Relaxed crystal structures

LaRuIn (P-62m), relaxed in r2SCAN:
{"group": "P-62m", "cell": {"a": 7.51, "c": 4.224}, "sites": [["La", "3f", 0.4143, 0, 0], ["Ru", "1a", 0, 0, 0], ["Ru", "2d", "1/3", "2/3", 0.5], ["In", "3g", 0.755, 0, 0.5]]}

YCuIn (P-62m), relaxed in r2SCAN:
{"group": "P-62m", "cell": {"a": 7.407, "c": 3.966}, "sites": [["Y", "3f", 0.4104, 0, 0], ["Cu", "1a", 0, 0, 0], ["Cu", "2d", "1/3", "2/3", 0.5], ["In", "3g", 0.7468, 0, 0.5]]}

LuCuIn (P-62m), relaxed in r2SCAN:
{"group": "P-62m", "cell": {"a": 7.31, "c": 3.876}, "sites": [["Lu", "3f", 0.4098, 0, 0], ["Cu", "1a", 0, 0, 0], ["Cu", "2d", "1/3", "2/3", 0.5], ["In", "3g", 0.7441, 0, 0.5]]}

Y3CuAg2In3 (P-62m), relaxed in PBEsol:
{"group": "P-62m", "cell": {"a": 7.665, "c": 3.825}, "sites": [["Y", "3f", 0.4011, 0, 0], ["Cu", "1a", 0, 0, 0], ["Ag", "2d", "1/3", "2/3", 0.5], ["In", "3g", 0.7486, 0, 0.5]]}

Y3CuAg2In3 (P-62m), relaxed in r2SCAN:
{"group": "P-62m", "cell": {"a": 7.658, "c": 3.962}, "sites": [["Y", "3f", 0.404, 0, 0], ["Cu", "1a", 0, 0, 0], ["Ag", "2d", "1/3", "2/3", 0.5], ["In", "3g", 0.7529, 0, 0.5]]}

La3PdAg2In3 (P-62m), relaxed in PBEsol:
{"group": "P-62m", "cell": {"a": 7.625, "c": 4.349}, "sites": [["La", "3f", 0.4084, 0, 0], ["Pd", "1a", 0, 0, 0], ["Ag", "2d", "1/3", "2/3", 0.5], ["In", "3g", 0.7597, 0, 0.5]]}

Y3PdAg2In3 (P-62m), relaxed in BEEF-vdW:
{"group": "P-62m", "cell": {"a": 7.901, "c": 3.91}, "sites": [["Y", "3f", 0.3976, 0, 0], ["Pd", "1a", 0, 0, 0], ["Ag", "2d", "1/3", "2/3", 0.5], ["In", "3g", 0.7401, 0, 0.5]]}

Y3PdAg2In3 (P-62m), relaxed in r2SCAN:
{"group": "P-62m", "cell": {"a": 7.778, "c": 3.891}, "sites": [["Y", "3f", 0.4016, 0, 0], ["Pd", "1a", 0, 0, 0], ["Ag", "2d", "1/3", "2/3", 0.5], ["In", "3g", 0.7429, 0, 0.5]]}

Y3PdAg2In3 (P-6), relaxed in r2SCAN:
{"group": "P-6", "cell": {"a": 7.831, "c": 3.84}, "sites": [["Y", "3j", 0.4124, 0.0144, 0], ["Ag", "1a", 0, 0, 0], ["Ag", "1d", "1/3", "2/3", 0.5], ["Pd", "1f", "2/3", "1/3", 0.5], ["In", "3k", 0.7329, -0.0027, 0.5]]}

Y3PdAg2In3 (P-6m2), relaxed in r2SCAN:
{"group": "P-6m2", "cell": {"a": 4.757, "c": 10.593}, "sites": [["Y", "1b", 0, 0, 0.5], ["Y", "2g", 0, 0, 0.1601], ["Pd", "1c", "1/3", "2/3", 0], ["In", "1e", "2/3", "1/3", 0], ["In", "2h", "1/3", "2/3", 0.3404], ["Ag", "2i", "2/3", "1/3", 0.3181]]}
